Relaxed point defects in CdTeAsAl (Pmn21)

Each is one defect in a periodic cell, named by the atoms that it adds and removes. Nearby atoms may have rearranged, and its site needn't be the most stable one. Unless it was free, the lattice is the bulk crystal's, which may come from another functional.

One Cd vacancy (Al16As16Cd15Te16, net moment 1 μB), relaxed in r2SCAN:
63
Lattice="0 0 12.179 8.4281 8.7806 6.0895 -16.8562 0 -12.179" pbc="T T T"
Te -15.018 1.249 -10.409
As -12.647 3.495 -7.575
Cd -12.655 1.404 -6.015
Cd -8.428 1.411 -6.028
Al -8.428 5.33 -5.916
As -10.523 5.276 -4.525
As -6.333 5.276 -4.525
Te -10.534 1.198 -4.151
Te -6.322 1.198 -4.151
Te -14.755 1.158 -4.127
Cd -6.339 7.484 -3.087
Al -10.529 3.509 -2.816
Al -6.327 3.509 -2.816
As -12.626 3.512 -1.462
As -8.428 3.519 -1.473
As -4.23 3.512 -1.462
Te -8.428 7.576 -1.137
Te -4.25 7.591 -1.141
Cd -12.769 1.41 0.099
Cd -8.428 1.414 0.067
Cd -4.087 1.41 0.099
Al -8.428 5.295 0.231
Al -4.224 5.303 0.23
Al 0 5.287 0.298
As -10.529 5.269 1.58
As -6.328 5.269 1.58
As -2.124 5.257 1.588
As 2.124 5.257 1.588
Te -1.838 1.249 1.77
Te -10.578 1.185 1.909
Te -6.278 1.185 1.909
Cd -2.122 7.364 3.118
Cd 2.122 7.364 3.118
Cd -6.448 7.311 3.215
Al -2.101 3.42 3.252
Al 2.101 3.42 3.252
Al -10.538 3.477 3.27
Al -6.318 3.477 3.27
As -8.428 3.5 4.601
As -4.209 3.495 4.604
As 0 3.507 4.612
Te -4.228 7.578 4.987
Te 0 7.575 4.986
Te 4.228 7.578 4.987
Te -8.428 7.714 5.153
Cd -4.201 1.404 6.164
Cd 0 1.399 6.155
Al -4.231 5.271 6.314
Al 0 5.265 6.319
Al 4.231 5.271 6.314
As -2.112 5.254 7.651
As 2.112 5.254 7.651
Te -2.101 1.158 8.052
Cd 6.339 7.484 9.092
Cd -2.127 7.358 9.193
Cd 2.127 7.358 9.193
Al -2.153 3.469 9.35
Al 2.153 3.469 9.35
As 0 3.669 10.616
Te 4.25 7.591 11.038
Te 0 7.556 11.058
Al 4.224 5.303 12.409
Cd 6.448 7.311 15.394
